Relaxed surfaces of SbAl3P2 (I-4m2)

Miller indices refer to the conventional cell with roughly a = 4.0 Å, c = 17.1 Å. A slab's termination, or an adsorbate's site, needn't be the most stable one. Unless it was free, the lattice is the bulk crystal's, which may come from another functional.

A (116) slab (18 Al, 12 P and 6 Sb atoms), relaxed in r2SCAN+rVV10:
36
Lattice="5.6942 0 0 0 12.0771 0 0 0 24.6575" pbc="T T F"
Sb 2.98 2.167 6.808
P 2.886 9.854 7.12
P 2.851 6.014 7.362
Al 1.96 11.942 7.604
Al 1.593 4.124 7.858
Al 1.736 7.973 7.866
Al 4.234 9.874 9.059
Sb 5.592 0.04 9.181
Al 4.077 2.202 9.264
Al 4.159 5.981 9.323
P 5.588 7.92 9.311
P 5.577 4.058 9.477
Al 1.35 7.874 11.24
Sb 2.782 10.073 11.247
P 2.751 2.076 11.307
P 2.764 5.931 11.3
Al 1.302 0.157 11.412
Al 1.327 4.006 11.414
Al 4.174 2.021 13.244
Al 4.149 5.871 13.246
P 5.611 0.097 13.357
P 5.599 3.952 13.35
Sb 5.629 8.032 13.41
Al 4.197 10.23 13.418
P 2.73 1.969 15.18
Al 1.312 0.047 15.334
P 2.741 10.184 15.347
Al 1.23 3.825 15.394
Sb 2.745 5.987 15.477
Al 1.387 8.231 15.599
Al 4.44 1.904 16.8
Al 4.583 10.131 16.792
Al 4.807 6.163 17.054
P 0.004 0.014 17.296
P 0.039 8.251 17.538
Sb 0.133 3.86 17.85

A (100) slab (18 Al, 12 P and 6 Sb atoms), relaxed in r2SCAN+rVV10:
36
Lattice="4.0264 0 0 0 17.0764 0 0 0 24.3461" pbc="T T F"
Sb 0 17.042 6.714
P 0 5.371 7.091
P 0 11.584 7.053
Al 2.013 6.499 7.486
Al 2.013 1.219 7.748
Al 2.013 12.609 7.678
Sb 2.013 8.631 8.982
Al 0 10.307 9.037
Al 0 15.652 8.995
Al 0 4.26 9.167
P 2.013 14.347 9.233
P 2.013 2.963 9.314
P 0 5.645 11.126
Al 2.013 6.971 11.089
P 0 11.604 11.077
Sb 0 0.056 11.202
Al 2.013 12.942 11.183
Al 2.013 1.702 11.333
Al 0 10.24 13.013
Sb 2.013 8.594 13.144
Al 0 4.404 13.163
P 2.013 14.183 13.22
P 2.013 3.066 13.269
Al 0 15.509 13.257
P 0 11.502 15.032
P 0 5.809 15.113
Al 2.013 12.798 15.179
Al 2.013 1.769 15.309
Sb 0 0.093 15.364
Al 2.013 7.113 15.351
Al 0 9.757 16.598
Al 0 4.071 16.668
Al 0 15.038 16.86
P 2.013 3.046 17.293
P 2.013 13.91 17.255
Sb 2.013 8.503 17.632

A (101) slab (12 Al, 8 P and 4 Sb atoms), relaxed in r2SCAN+rVV10 with the first 10 atoms held:
24
Lattice="4.0264 0 0 -2.0132 8.7723 0 0 0 28.8993" pbc="T T F"
Al 0 2.769 11.359
Sb 2.013 6.924 12.339
Al 0 8.525 12.717
P 0 3.582 13.62
Al 2.013 4.862 13.921
P 2.013 0.57 14.978
Al 0 1.845 15.278
Sb 2.013 6 16.258
Al 0 7.601 16.636
P 0 2.658 17.538
P 2.013 2.329 7.14
Al 0 3.186 7.948
Sb 2.013 7.708 7.947
Al 2.013 0.622 8.779
P 0 4.583 9.825
Al 2.013 5.907 9.88
P 2.013 1.466 11.067
Al 2.013 3.957 17.993
P 0 8.376 18.825
Al 0 0.859 19.146
Al 0 6.072 19.26
Sb 2.013 5.118 20.599
Al 2.013 2.565 21.17
P 0 1.429 21.432

A (114) slab (30 Al, 20 P and 10 Sb atoms), relaxed in r2SCAN+rVV10 with the first 24 atoms held:
60
Lattice="10.6504 0 0 -3.0444 10.974 0 0 0 26.1234" pbc="T T F"
Al 2.281 2.11 10.965
Al 0.759 7.597 10.965
P 0.85 0.236 11.423
P -0.672 5.723 11.423
Al 9.305 1.104 11.877
Al 7.783 6.591 11.877
Sb 6.084 4.642 12.149
Sb 4.562 10.129 12.149
Al 3.624 5.437 12.421
Al 2.102 10.924 12.421
P 2.189 3.562 12.876
P 0.667 9.049 12.876
Al -0.003 4.431 13.334
Al -1.525 9.918 13.334
P 9.218 2.557 13.791
P 7.695 8.044 13.791
Al 7.022 3.425 14.246
Al 5.499 8.912 14.246
Sb 5.323 1.477 14.518
Sb 3.8 6.964 14.518
Al 2.863 2.271 14.79
Al 1.34 7.758 14.79
P 1.428 0.396 15.245
P -0.094 5.883 15.245
Sb -1.102 5.108 6.944
Sb -2.885 10.951 6.987
Al -0.146 2.551 7.571
P 5.223 4.181 8.017
Al 7.158 5.506 8.086
P 3.685 9.67 8.119
Al 8.512 0.145 8.188
Al 3.296 4.98 9.004
P 0.066 8.77 9.024
P 1.559 3.413 9.105
Al 1.71 10.344 9.123
Al -0.503 4.547 9.448
Al -1.989 9.884 9.382
Sb 7.021 7.732 9.574
Sb 8.477 2.347 9.706
Al 5.926 3.095 9.992
Al 4.513 8.513 10.009
P 4.486 1.256 10.502
P 2.975 6.732 10.518
Al 8.414 6.821 15.709
Al 9.932 1.365 15.775
P 7.015 4.964 16.033
P 5.373 10.436 16.169
Al 4.795 5.492 16.621
Al 6.178 0.238 16.66
Al -1.093 9.727 16.831
Al 0.723 4.688 17.141
Sb 1.432 9.169 17.151
Sb 3.569 3.254 17.394
Al 7.736 3.256 17.44
Al 5.972 8.594 17.5
P -0.628 2.78 17.7
P 8.24 8.079 17.71
Al 2.419 6.751 17.82
P 5.882 2.032 18.164
P 4.652 6.955 18.472
